Relaxed point defects in La2Pt2O7 (Fd-3m)

Each is one defect in a periodic cell, named by the atoms that it adds and removes. Nearby atoms may have rearranged, and its site needn't be the most stable one. Unless it was free, the lattice is the bulk crystal's, which may come from another functional.

One interstitial Pt atom (La16O56Pt17, charge +1, atomic moments summing to 0.9 μB), loosely relaxed in r2SCAN:
89
Lattice="0 10.5403 0 -10.5403 0 0 0 0 10.5403" pbc="T T T"
La -7.951 2.665 0.004
La -5.235 5.291 0.01
O -1.231 3.91 0.707
O -0.548 7.044 0.863
O -6.542 9.168 0.86
O -9.222 1.309 1.317
O -6.194 1.277 1.28
O -1.802 1.344 1.33
O -7.042 6.57 1.334
O -9.149 8.866 1.296
O -3.954 9.677 1.285
O -4.086 3.486 1.426
O -9.338 4.468 1.352
O -3.574 6.483 1.419
O -6.712 3.874 1.811
O -1.281 9.351 1.765
La -1.488 5.574 2.344
Pt -2.675 0.01 2.631
Pt -7.965 5.258 2.646
La -5.232 7.892 2.614
Pt -10.472 8.063 2.584
La -7.885 10.517 2.616
Pt -5.432 2.509 2.667
La -0.03 2.498 2.706
Pt -4.103 5.093 2.802
O -9.334 6.554 3.435
O -4.06 1.243 3.502
O -6.567 9.151 3.912
O -3.531 9.193 3.92
O -1.403 0.856 3.995
O -6.69 1.668 4.001
O -8.832 3.941 3.967
O -1.301 3.951 3.957
O -6.71 6.091 4.027
O -1.213 7.203 4.009
O -9.683 9.25 3.996
O -4.703 3.766 4.134
O -9.254 1.303 4.408
O -4.082 6.464 4.408
La -2.709 2.685 5.216
La -7.954 7.894 5.24
Pt -0.036 0.013 5.291
Pt -7.965 2.608 5.296
Pt -2.659 7.908 5.259
La -5.303 10.487 5.297
Pt -5.431 5.233 5.391
La -0.028 5.193 5.415
O -6.69 3.9 6.237
O -1.346 9.255 6.153
O -7.079 1.303 6.597
O -3.991 1.345 6.555
O -0.9 1.347 6.56
O -9.252 3.49 6.607
O -9.221 6.584 6.599
O -6.193 6.621 6.625
O -1.801 6.574 6.565
O -4.003 8.753 6.563
O -9.244 9.698 6.581
O -4.057 4.4 6.658
O -1.403 3.908 7.05
O -6.639 9.203 7.052
La -2.645 0.041 7.863
Pt -0.038 2.616 7.897
La -7.883 5.289 7.931
Pt -2.675 5.273 7.895
Pt -5.294 7.919 7.908
La -0.012 7.945 7.873
Pt -7.932 10.538 7.905
La -5.301 2.606 7.952
O -9.244 1.323 8.747
O -3.955 6.618 8.767
O -1.283 6.142 9.096
O -6.636 0.852 9.239
O -1.35 1.757 9.197
O -9.687 3.909 9.201
O -3.534 3.982 9.25
O -8.772 9.22 9.224
O -4.436 9.269 9.173
O -1.351 9.257 9.188
O -6.564 3.991 9.29
O -6.543 7.045 9.276
O -9.151 6.607 9.581
O -3.999 1.338 9.691
Pt -10.476 5.322 10.386
La -2.704 7.992 10.45
La -0.012 0.028 10.501
Pt -2.66 2.647 10.536
Pt -7.887 7.91 10.535
Pt -5.294 10.535 10.523

O in place of one La atom (La15O57Pt16, charge +1), loosely relaxed in r2SCAN:
88
Lattice="0 10.5403 0 -10.5403 0 0 0 0 10.5403" pbc="T T T"
Pt -2.641 2.65 0
Pt -10.538 5.266 -0.001
Pt -7.891 7.898 0.001
La -2.523 8.016 0.062
O -10.328 0.199 0.236
O -1.332 3.97 0.856
O -6.571 9.209 0.856
O -9.53 1.009 1.012
O -6.182 1.312 1.303
O -3.978 3.486 1.294
O -9.229 4.358 1.304
O -7.055 6.562 1.294
O -3.948 6.593 1.3
O -0.84 6.559 1.349
O -3.981 9.701 1.349
O -1.92 1.443 1.432
O -9.098 8.62 1.432
O -6.623 3.918 1.771
O -1.35 9.19 1.912
Pt -2.645 0.002 2.648
Pt -5.304 2.622 2.618
La -0.057 2.569 2.567
Pt -7.919 5.236 2.619
La -2.647 5.271 2.631
Pt -10.538 7.895 2.648
La -5.271 7.892 2.633
La -7.968 10.482 2.57
O -3.977 1.304 3.464
O -9.236 6.563 3.463
O -6.615 1.753 3.919
O -8.786 3.925 3.919
O -4.427 3.94 3.939
O -1.285 3.909 3.907
O -6.6 6.112 3.94
O -6.631 9.253 3.909
O -1.335 0.852 3.968
O -1.322 7.058 3.952
O -9.688 9.205 3.968
O -3.483 9.218 3.953
O -9.229 1.31 4.348
O -3.947 6.592 4.421
Pt -7.917 2.624 5.235
Pt -10.538 0.002 5.265
La -2.647 2.636 5.269
Pt -5.272 5.269 5.266
La -0.014 5.282 5.276
La -7.904 7.893 5.269
Pt -2.623 7.917 5.297
La -5.259 10.524 5.277
O -6.597 3.942 6.12
O -1.302 9.238 6.154
O -7.054 1.3 6.561
O -3.945 1.307 6.587
O -0.839 1.356 6.556
O -9.239 3.486 6.561
O -3.944 4.435 6.592
O -9.233 6.596 6.588
O -6.105 6.596 6.593
O -1.761 6.598 6.598
O -3.942 8.779 6.599
O -9.184 9.701 6.557
O -1.324 3.961 7.076
O -6.579 9.216 7.077
Pt -7.887 0.004 7.897
La -5.269 2.633 7.887
Pt -10.536 2.653 7.897
La -7.907 5.27 7.888
Pt -2.62 5.301 7.92
Pt -5.239 7.919 7.919
La -2.528 0.059 8.006
La -10.484 8.013 8.007
O -9.115 1.425 8.622
O -3.937 6.603 8.762
O -6.569 0.854 9.207
O -1.357 1.902 9.191
O -9.686 3.971 9.207
O -3.478 3.956 9.22
O -1.302 6.149 9.238
O -6.584 7.062 9.22
O -8.637 9.182 9.19
O -4.391 9.237 9.238
O -1.317 9.224 9.224
O -6.63 3.909 9.25
O -3.981 1.352 9.691
O -9.188 6.559 9.691
Pt -5.273 0.002 10.539
La -7.975 2.566 10.471
La -5.264 5.277 10.522

O in place of one La atom (La15O57Pt16, charge -1), loosely relaxed in r2SCAN:
88
Lattice="0 10.5403 0 -10.5403 0 0 0 0 10.5403" pbc="T T T"
Pt -5.261 -0.001 0.006
Pt -2.656 2.664 0.005
La -5.268 5.269 0.014
La -2.521 8.014 0.047
O -6.548 9.181 0.848
O -1.341 3.991 0.85
O -9.267 1.269 1.274
O -6.153 1.3 1.309
O -3.97 3.502 1.328
O -9.227 4.382 1.305
O -7.034 6.564 1.327
O -3.909 6.618 1.296
O -0.832 6.553 1.355
O -9.111 8.605 1.435
O -4.013 9.698 1.392
O -1.967 1.482 1.492
O -6.598 3.927 1.775
O -1.466 9.053 2.016
La -0.04 2.521 2.529
La -8.015 10.478 2.516
Pt -5.295 2.617 2.627
Pt -7.905 5.232 2.625
La -2.623 5.267 2.639
La -5.257 7.903 2.637
Pt -10.533 7.873 2.675
Pt -2.656 10.537 2.674
O -3.97 1.318 3.497
O -9.198 6.564 3.483
O -6.592 1.742 3.943
O -8.776 3.929 3.939
O -4.419 3.94 3.947
O -1.3 3.935 3.943
O -6.581 6.1 3.946
O -6.591 9.231 3.942
O -1.344 0.837 4.001
O -1.296 7.025 3.996
O -9.686 9.175 4.003
O -3.492 9.229 3.998
O -9.227 1.298 4.383
O -3.935 6.593 4.423
Pt -7.904 2.616 5.241
La -5.27 0.004 5.276
La -2.623 2.638 5.274
La -10.514 5.249 5.257
Pt -5.258 5.264 5.27
La -7.877 7.898 5.266
Pt -2.612 7.911 5.306
Pt -10.53 10.532 5.278
O -6.579 3.939 6.116
O -1.283 9.211 6.179
O -7.035 1.322 6.577
O -3.916 1.299 6.618
O -0.833 1.352 6.553
O -9.193 3.49 6.575
O -3.934 4.425 6.598
O -9.216 6.596 6.603
O -6.1 6.587 6.592
O -1.74 6.597 6.6
O -3.92 8.783 6.614
O -9.175 9.685 6.55
O -1.292 3.994 7.045
O -6.557 9.22 7.057
La -5.254 2.638 7.921
Pt -10.533 2.667 7.877
La -7.872 5.259 7.906
Pt -2.612 5.302 7.914
Pt -5.235 7.913 7.916
Pt -7.879 10.531 7.884
La -2.526 0.04 8.014
La -10.465 7.958 7.969
O -9.129 1.411 8.607
O -3.918 6.613 8.766
O -1.488 2.012 9.035
O -8.597 9.072 9.078
O -6.551 0.834 9.19
O -9.688 3.991 9.185
O -3.491 3.997 9.238
O -1.283 6.166 9.218
O -6.553 7.036 9.225
O -4.382 9.224 9.233
O -6.593 3.933 9.25
O -0.963 9.343 9.345
O -4.016 1.387 9.698
O -9.175 6.544 9.684
O -1.78 10.189 10.193
La -8.021 2.506 10.48
Pt -10.53 5.271 10.539
Pt -7.878 7.877 10.538

O in place of one La atom (La15O57Pt16, charge -3), loosely relaxed in r2SCAN:
88
Lattice="0 10.5403 0 -10.5403 0 0 0 0 10.5403" pbc="T T T"
La -2.52 8.016 0.054
O -1.383 3.982 0.826
O -6.559 9.157 0.825
O -9.458 1.079 1.076
O -6.142 1.271 1.265
O -3.995 3.492 1.312
O -9.269 4.398 1.266
O -7.048 6.544 1.313
O -0.866 6.528 1.341
O -3.955 6.585 1.278
O -4.011 9.674 1.34
O -1.914 1.36 1.36
O -9.187 8.629 1.354
O -6.595 3.943 1.724
O -1.443 9.096 1.892
O -8.581 1.957 1.955
La -0.172 2.511 2.511
La -8.028 10.365 2.512
Pt -5.324 2.601 2.6
Pt -7.938 5.214 2.6
La -2.669 5.263 2.615
La -5.279 7.872 2.615
Pt -0.022 7.851 2.647
Pt -2.688 10.517 2.646
O -3.995 1.313 3.484
O -9.225 6.545 3.483
O -6.598 1.719 3.94
O -8.822 3.941 3.941
O -4.457 3.926 3.925
O -1.351 3.925 3.923
O -6.613 6.083 3.926
O -6.618 9.186 3.923
O -1.384 0.821 3.982
O -1.349 7.004 3.967
O -9.72 9.156 3.982
O -3.536 9.19 3.966
O -9.272 1.269 4.39
O -3.97 6.57 4.401
Pt -7.939 2.6 5.214
Pt -5.293 5.247 5.245
La -0.018 5.251 5.25
La -5.292 10.52 5.247
La -2.666 2.619 5.26
La -7.923 7.872 5.261
Pt -2.649 7.891 5.289
Pt -0.024 10.516 5.266
O -6.612 3.927 6.087
O -1.335 9.206 6.154
O -7.046 1.313 6.541
O -0.868 1.341 6.528
O -9.225 3.494 6.542
O -9.2 9.672 6.529
O -3.955 1.282 6.578
O -3.969 4.409 6.568
O -9.259 6.586 6.582
O -6.13 6.571 6.568
O -1.767 6.588 6.586
O -3.954 8.772 6.584
O -1.348 3.967 7.011
O -6.575 9.191 7.01
Pt -0.022 2.648 7.85
La -5.277 2.617 7.869
La -7.922 5.263 7.869
Pt -2.648 5.29 7.889
Pt -5.251 7.892 7.89
Pt -7.893 10.518 7.851
La -2.524 0.056 8.016
La -10.486 8.018 8.018
O -9.174 1.366 8.614
O -3.956 6.584 8.76
O -1.435 1.882 9.102
O -8.658 9.104 9.103
O -6.555 0.821 9.152
O -6.615 3.925 9.184
O -9.719 3.984 9.152
O -3.534 3.965 9.187
O -1.334 6.147 9.206
O -6.574 7.006 9.189
O -4.392 9.205 9.206
O -1.313 9.23 9.227
O -4.01 1.341 9.664
O -9.199 6.53 9.663
La -8.026 2.513 10.362
Pt -2.687 2.646 10.515
La -5.289 5.251 10.518
Pt -0.023 5.266 10.515
Pt -7.895 7.852 10.518
Pt -5.273 10.517 10.514

O in place of one La atom (La15O57Pt16, charge -5), loosely relaxed in r2SCAN:
88
Lattice="0 10.5403 0 -10.5403 0 0 0 0 10.5403" pbc="T T T"
La -8.148 2.393 0.036
La -2.541 7.999 0.046
O -1.367 3.954 0.815
O -6.585 9.174 0.813
O -9.67 0.874 0.867
O -6.104 1.286 1.28
O -1.919 1.32 1.319
O -3.975 3.486 1.304
O -9.254 4.436 1.28
O -0.873 6.524 1.328
O -7.053 6.565 1.303
O -3.965 6.575 1.287
O -9.211 8.617 1.328
O -4.015 9.668 1.327
O -6.436 4.105 1.813
O -1.492 9.048 1.89
O -8.253 2.284 2.281
La -8.147 0.04 2.391
La -10.499 2.393 2.391
Pt -5.292 2.632 2.63
Pt -7.909 5.249 2.629
La -2.635 5.221 2.594
La -5.32 7.905 2.592
Pt -0.029 7.852 2.629
Pt -2.687 10.511 2.629
O -3.975 1.305 3.477
O -9.237 6.565 3.478
O -4.414 3.941 3.941
O -1.305 3.876 3.874
O -6.599 6.126 3.941
O -6.665 9.234 3.873
O -1.367 0.809 3.953
O -1.358 6.994 3.962
O -9.733 9.172 3.954
O -3.547 9.183 3.963
O -6.437 1.806 4.101
O -8.736 4.1 4.098
O -9.257 1.283 4.428
O -3.975 6.565 4.386
Pt -7.909 2.631 5.246
La -2.634 2.596 5.217
La -0.023 5.229 5.226
La -7.946 7.907 5.217
La -5.314 10.514 5.224
Pt -5.284 5.256 5.254
Pt -2.662 7.878 5.277
Pt -0.027 10.513 5.256
O -6.598 3.943 6.13
O -1.346 9.195 6.137
O -0.874 1.327 6.523
O -9.214 9.667 6.524
O -7.052 1.305 6.562
O -3.967 1.291 6.571
O -9.237 3.489 6.561
O -3.973 4.395 6.564
O -9.246 6.573 6.571
O -6.146 6.567 6.563
O -1.777 6.579 6.579
O -3.961 8.763 6.579
O -1.354 3.962 6.999
O -6.578 9.186 6.999
Pt -0.029 2.631 7.849
Pt -7.908 10.512 7.849
La -5.321 2.597 7.906
La -7.942 5.218 7.907
Pt -2.661 5.277 7.878
Pt -5.263 7.879 7.878
La -2.543 0.045 7.998
La -10.495 7.994 7.996
O -9.195 1.345 8.601
O -3.964 6.577 8.753
O -1.493 1.885 9.044
O -8.654 9.045 9.042
O -6.582 0.806 9.168
O -6.663 3.876 9.238
O -9.735 3.958 9.168
O -3.547 3.964 9.183
O -1.347 6.13 9.198
O -6.577 6.994 9.182
O -4.41 9.194 9.197
O -1.347 9.191 9.191
O -4.015 1.328 9.659
O -9.212 6.524 9.66
Pt -2.687 2.629 10.511
La -5.313 5.228 10.514
Pt -0.026 5.257 10.514
Pt -7.91 7.852 10.51
Pt -5.281 10.515 10.513

O in place of one La atom (La15O57Pt16, charge -2, atomic moments summing to 0.9 μB), loosely relaxed in r2SCAN:
88
Lattice="0 10.5403 0 -10.5403 0 0 0 0 10.5403" pbc="T T T"
La -2.532 8.01 0.039
O -1.381 3.98 0.826
O -6.56 9.159 0.826
O -9.457 1.083 1.079
O -6.14 1.27 1.266
O -3.992 3.483 1.307
O -9.27 4.4 1.267
O -7.058 6.547 1.307
O -0.867 6.535 1.334
O -3.955 6.584 1.275
O -4.006 9.673 1.334
O -1.929 1.371 1.371
O -9.171 8.612 1.369
O -6.597 3.943 1.737
O -1.443 9.097 1.906
O -8.579 1.961 1.955
La -0.162 2.523 2.523
La -8.017 10.377 2.522
Pt -5.324 2.599 2.599
Pt -7.941 5.216 2.599
La -2.67 5.26 2.616
La -5.279 7.868 2.615
Pt -0.023 7.858 2.64
Pt -2.682 10.516 2.641
O -3.99 1.306 3.467
O -9.233 6.55 3.466
O -6.596 1.72 3.944
O -8.819 3.944 3.945
O -4.456 3.924 3.925
O -1.352 3.929 3.926
O -6.616 6.083 3.925
O -6.613 9.185 3.927
O -1.382 0.82 3.98
O -1.343 7.013 3.961
O -9.72 9.158 3.98
O -3.527 9.196 3.96
O -9.271 1.268 4.392
O -3.969 6.571 4.398
Pt -7.94 2.599 5.215
Pt -5.294 5.246 5.244
La -0.018 5.25 5.248
La -5.292 10.52 5.247
La -2.665 2.623 5.258
La -7.921 7.871 5.261
Pt -2.647 7.893 5.284
Pt -0.024 10.515 5.266
O -6.613 3.926 6.09
O -1.336 9.205 6.154
O -7.057 1.309 6.549
O -0.868 1.337 6.53
O -9.23 3.482 6.549
O -9.203 9.672 6.53
O -3.956 1.283 6.577
O -3.966 4.408 6.568
O -9.259 6.583 6.58
O -6.131 6.573 6.568
O -1.771 6.582 6.578
O -3.959 8.769 6.578
O -1.339 3.962 7.025
O -6.579 9.2 7.024
La -5.276 2.623 7.872
Pt -0.022 2.641 7.855
La -7.917 5.265 7.872
Pt -2.646 5.287 7.89
Pt -5.254 7.894 7.891
Pt -7.898 10.517 7.855
La -2.534 0.037 8.008
La -10.503 8.007 8.007
O -9.177 1.363 8.599
O -3.957 6.583 8.748
O -1.454 1.9 9.081
O -8.64 9.085 9.082
O -6.561 0.821 9.158
O -6.614 3.926 9.19
O -9.719 3.979 9.158
O -3.527 3.966 9.195
O -1.336 6.148 9.205
O -6.575 7.013 9.196
O -4.392 9.205 9.205
O -1.296 9.244 9.247
O -4.008 1.338 9.663
O -9.202 6.532 9.663
La -8.017 2.523 10.374
Pt -2.683 2.642 10.515
La -5.29 5.25 10.519
Pt -0.024 5.267 10.514
Pt -7.898 7.856 10.516
Pt -5.273 10.516 10.514

O in place of one La atom (La15O57Pt16, charge -4, atomic moments summing to 0.9 μB), loosely relaxed in r2SCAN:
88
Lattice="0 10.5403 0 -10.5403 0 0 0 0 10.5403" pbc="T T T"
La -2.537 8.005 0.051
O -1.376 3.972 0.819
O -6.568 9.164 0.82
O -9.596 0.944 0.941
O -6.114 1.276 1.271
O -3.985 3.487 1.306
O -9.264 4.426 1.271
O -0.869 6.531 1.332
O -7.053 6.555 1.306
O -3.96 6.578 1.284
O -4.01 9.672 1.332
O -1.92 1.357 1.355
O -9.181 8.618 1.358
O -6.513 4.027 1.765
O -1.46 9.08 1.882
O -8.382 2.158 2.152
La -0.054 2.453 2.451
La -8.088 10.486 2.451
Pt -5.308 2.617 2.615
Pt -7.923 5.232 2.615
La -2.651 5.238 2.602
La -5.3 7.886 2.599
Pt -0.027 7.855 2.639
Pt -2.685 10.513 2.638
O -3.986 1.306 3.479
O -9.235 6.554 3.478
O -4.434 3.932 3.932
O -1.324 3.9 3.896
O -6.608 6.106 3.932
O -6.642 9.212 3.897
O -1.376 0.814 3.97
O -6.516 1.756 4.022
O -8.783 4.024 4.022
O -1.355 7 3.96
O -9.726 9.164 3.971
O -3.541 9.185 3.96
O -9.266 1.274 4.418
O -3.974 6.566 4.393
Pt -7.923 2.617 5.229
La -2.647 2.606 5.233
Pt -5.292 5.248 5.246
La -0.02 5.24 5.238
La -7.939 7.888 5.238
La -5.301 10.519 5.238
Pt -2.657 7.883 5.28
Pt -0.028 10.512 5.262
O -6.606 3.934 6.111
O -1.343 9.198 6.145
O -0.87 1.332 6.529
O -9.208 9.671 6.529
O -7.052 1.308 6.552
O -3.96 1.29 6.574
O -9.232 3.488 6.552
O -3.973 4.402 6.564
O -9.252 6.577 6.576
O -6.138 6.567 6.564
O -1.776 6.581 6.579
O -3.96 8.765 6.58
O -1.352 3.961 7.005
O -6.579 9.188 7.004
La -5.301 2.605 7.888
Pt -0.027 2.641 7.853
La -7.935 5.239 7.888
Pt -2.655 5.28 7.883
Pt -5.26 7.885 7.883
Pt -7.899 10.513 7.853
La -2.537 0.048 8.004
La -10.49 8.002 8.002
O -9.178 1.361 8.607
O -3.962 6.579 8.753
O -1.463 1.878 9.075
O -8.662 9.077 9.075
O -6.567 0.814 9.16
O -6.641 3.899 9.215
O -9.727 3.973 9.16
O -3.54 3.962 9.185
O -1.342 6.14 9.199
O -6.579 7 9.184
O -4.401 9.198 9.199
O -1.33 9.208 9.209
O -4.01 1.334 9.663
O -9.207 6.53 9.664
La -8.089 2.451 10.48
Pt -2.685 2.639 10.512
La -5.299 5.241 10.519
Pt -0.027 5.264 10.511
Pt -7.9 7.856 10.512
Pt -5.276 10.513 10.511

O in place of one Pt atom (La16O57Pt15, charge -2), loosely relaxed in r2SCAN:
88
Lattice="0 10.5403 0 -10.5403 0 0 0 0 10.5403" pbc="T T T"
Pt -2.635 2.63 0.01
Pt -10.529 5.272 0.01
La -5.297 5.272 0.014
Pt -7.893 7.898 0.03
La -10.536 10.527 0.014
Pt -5.258 10.539 0.006
O -1.324 3.954 0.874
O -6.565 9.209 0.88
O -9.218 1.308 1.324
O -6.178 1.279 1.307
O -1.764 1.29 1.303
O -3.987 3.476 1.283
O -9.227 4.356 1.28
O -3.951 6.592 1.287
O -9.225 8.771 1.322
O -3.952 9.677 1.348
O -7.045 6.587 1.381
O -0.845 6.565 1.366
O -6.613 3.911 1.78
O -1.304 9.216 1.798
Pt -2.621 0.002 2.643
Pt -5.267 2.591 2.607
Pt -7.968 5.235 2.612
La -7.901 10.523 2.65
La -0.024 2.605 2.653
La -2.693 5.251 2.672
Pt -10.522 7.907 2.655
La -5.193 7.917 2.673
O -3.98 1.265 3.464
O -9.209 6.588 3.496
O -4.358 3.778 3.855
O -8.814 3.907 3.937
O -1.337 0.86 3.977
O -6.591 1.748 3.961
O -1.31 3.963 3.951
O -1.217 7.078 4.029
O -9.683 9.221 3.977
O -6.572 9.188 3.961
O -3.458 9.308 4.016
O -5.511 5.612 4.056
O -6.85 5.893 4.114
O -3.715 6.784 4.192
O -9.261 1.27 4.359
La -5.265 0.025 5.268
Pt -0.015 0 5.286
Pt -7.947 2.584 5.302
La -2.7 2.754 5.323
La -10.524 5.272 5.265
Pt -2.596 7.948 5.278
La -7.869 7.976 5.403
O -6.691 3.805 6.237
O -1.288 9.228 6.213
O -7.077 1.26 6.572
O -3.946 1.296 6.585
O -0.872 1.337 6.591
O -9.276 3.468 6.562
O -9.245 6.594 6.588
O -1.777 6.572 6.586
O -3.966 8.772 6.58
O -9.227 9.693 6.62
O -3.827 4.297 6.707
O -6.274 6.779 6.669
O -1.253 3.99 7.085
O -6.535 9.319 7.104
La -5.262 2.748 7.81
La -7.753 5.266 7.751
Pt -7.907 0.008 7.939
La -2.642 0.01 7.919
Pt -0.001 2.635 7.92
Pt -2.609 5.247 7.946
Pt -5.288 7.942 7.945
La -0.002 7.856 7.949
O -9.25 1.297 8.786
O -3.977 6.564 8.764
O -6.567 0.86 9.22
O -1.311 1.773 9.245
O -9.677 3.971 9.204
O -1.306 9.228 9.233
O -6.589 3.959 9.252
O -3.476 3.989 9.296
O -1.296 6.186 9.273
O -6.55 7.065 9.292
O -8.756 9.208 9.252
O -4.329 9.236 9.267
O -3.957 1.332 9.68
O -9.186 6.567 9.697
La -7.91 2.618 10.503
La -2.625 7.888 10.53

O in place of one Pt atom (La16O57Pt15, charge -4), loosely relaxed in r2SCAN:
88
Lattice="0 10.5403 0 -10.5403 0 0 0 0 10.5403" pbc="T T T"
Pt -5.246 0.018 0.013
La -0.005 0.004 0.003
Pt -2.625 2.639 0
Pt -7.888 7.932 0.022
La -2.585 7.872 0.002
O -1.334 3.977 0.846
O -6.59 9.251 0.897
O -7.087 6.518 1.21
O -9.217 1.309 1.304
O -6.2 1.291 1.284
O -1.763 1.308 1.306
O -3.987 3.469 1.251
O -9.276 4.291 1.27
O -3.94 6.579 1.27
O -0.846 6.564 1.31
O -9.275 8.763 1.286
O -3.947 9.691 1.332
O -6.582 3.942 1.735
O -1.309 9.235 1.772
Pt -7.953 5.267 2.54
Pt -2.627 0 2.636
Pt -5.246 2.593 2.589
La -0.023 2.632 2.629
Pt -0.015 7.895 2.613
La -7.9 10.524 2.639
La -2.783 5.26 2.744
La -5.251 7.82 2.701
O -9.307 6.514 3.414
O -3.986 1.256 3.458
O -6.699 6.271 3.654
O -4.294 3.821 3.818
O -6.578 1.727 3.935
O -8.775 3.938 3.937
O -1.327 3.93 3.929
O -9.688 9.187 3.941
O -1.336 0.841 3.975
O -1.268 7.054 3.971
O -6.59 9.224 3.958
O -3.455 9.286 3.99
O -9.279 1.271 4.288
O -3.828 6.737 4.263
La -7.859 7.721 5.141
La -0.057 5.257 5.237
Pt -2.588 7.931 5.242
Pt -7.95 2.531 5.256
La -2.783 2.755 5.26
Pt -10.527 10.516 5.262
La -5.266 10.514 5.269
O -6.381 6.14 6.019
O -1.24 9.205 6.208
O -6.68 3.629 6.271
O -7.087 1.19 6.503
O -9.327 3.402 6.485
O -9.28 6.528 6.539
O -3.934 1.27 6.58
O -0.854 1.312 6.562
O -1.754 6.572 6.571
O -3.92 8.796 6.589
O -9.149 9.663 6.564
O -3.835 4.267 6.746
O -1.267 3.975 7.06
O -6.598 7.014 7.157
O -6.383 9.451 7.202
La -7.874 5.066 7.667
La -5.236 2.69 7.84
Pt -7.891 0.013 7.922
Pt -0.018 2.612 7.891
Pt -2.587 5.246 7.933
La -10.435 7.891 7.913
La -2.573 10.532 7.865
Pt -5.217 8.055 8.062
O -9.264 1.291 8.751
O -3.909 6.599 8.798
O -6.584 0.883 9.234
O -1.306 1.768 9.236
O -9.685 3.943 9.177
O -6.593 3.96 9.214
O -1.24 6.209 9.211
O -1.264 9.206 9.212
O -3.454 3.997 9.292
O -8.748 9.275 9.275
O -4.214 9.309 9.288
O -6.334 7.243 9.517
O -3.941 1.334 9.681
O -9.127 6.556 9.659
La -7.897 2.643 10.524
Pt -10.521 5.263 10.514
La -5.277 5.277 10.511

O in place of one Pt atom (La16O57Pt15, charge -3, atomic moments summing to 0.9 μB), loosely relaxed in r2SCAN:
88
Lattice="0 10.5403 0 -10.5403 0 0 0 0 10.5403" pbc="T T T"
Pt -2.637 2.633 0.002
Pt -10.539 5.269 0.004
La -5.305 5.274 0.037
Pt -7.891 7.897 0.025
La -2.634 7.882 0.011
La -10.533 10.53 0.013
Pt -5.263 10.529 0.008
O -1.334 3.956 0.869
O -6.557 9.19 0.884
O -9.217 1.304 1.321
O -6.201 1.274 1.292
O -1.77 1.289 1.295
O -4.001 3.46 1.264
O -9.246 4.334 1.265
O -3.961 6.591 1.298
O -9.226 8.769 1.312
O -7.064 6.581 1.372
O -0.848 6.562 1.367
O -3.96 9.67 1.358
O -6.627 3.901 1.77
O -1.298 9.221 1.788
Pt -5.252 2.573 2.604
La -0.025 2.606 2.642
Pt -7.998 5.227 2.596
Pt -10.525 7.908 2.65
La -7.889 10.522 2.637
Pt -2.618 10.536 2.64
La -2.738 5.238 2.711
La -5.187 7.869 2.735
O -3.981 1.242 3.46
O -9.24 6.577 3.482
O -4.262 3.743 3.849
O -8.823 3.903 3.938
O -1.328 0.858 3.971
O -6.58 1.735 3.966
O -1.29 3.962 3.956
O -5.581 5.641 4.003
O -1.197 7.089 4.037
O -9.678 9.221 3.972
O -6.57 9.2 3.97
O -3.44 9.307 4.019
O -6.926 5.981 4.075
O -3.697 6.767 4.225
O -9.248 1.271 4.345
La -5.249 0.026 5.278
Pt -0.004 0.007 5.287
Pt -7.941 2.584 5.3
La -2.701 2.741 5.321
La -10.52 5.277 5.271
Pt -2.559 7.963 5.275
La -7.875 7.981 5.406
O -6.696 3.811 6.244
O -1.276 9.258 6.248
O -7.072 1.262 6.571
O -3.945 1.297 6.595
O -0.859 1.337 6.593
O -9.275 3.466 6.557
O -9.243 6.603 6.593
O -1.753 6.578 6.593
O -3.956 8.781 6.586
O -9.221 9.702 6.621
O -3.825 4.304 6.703
O -6.276 6.782 6.668
O -1.245 3.998 7.086
O -6.529 9.323 7.102
La -5.247 2.757 7.8
La -7.757 5.275 7.75
Pt -7.899 0.009 7.937
La -2.645 0.01 7.922
Pt -10.538 2.64 7.917
Pt -2.606 5.246 7.949
Pt -5.289 7.943 7.948
La -0.008 7.861 7.948
O -9.247 1.296 8.783
O -3.981 6.562 8.77
O -6.563 0.858 9.218
O -1.306 1.774 9.242
O -9.677 3.976 9.199
O -6.586 3.963 9.247
O -8.753 9.213 9.248
O -1.311 9.226 9.247
O -3.482 3.995 9.298
O -1.301 6.199 9.275
O -6.548 7.058 9.294
O -4.323 9.231 9.271
O -3.963 1.33 9.684
O -9.192 6.569 9.695
La -7.908 2.618 10.504
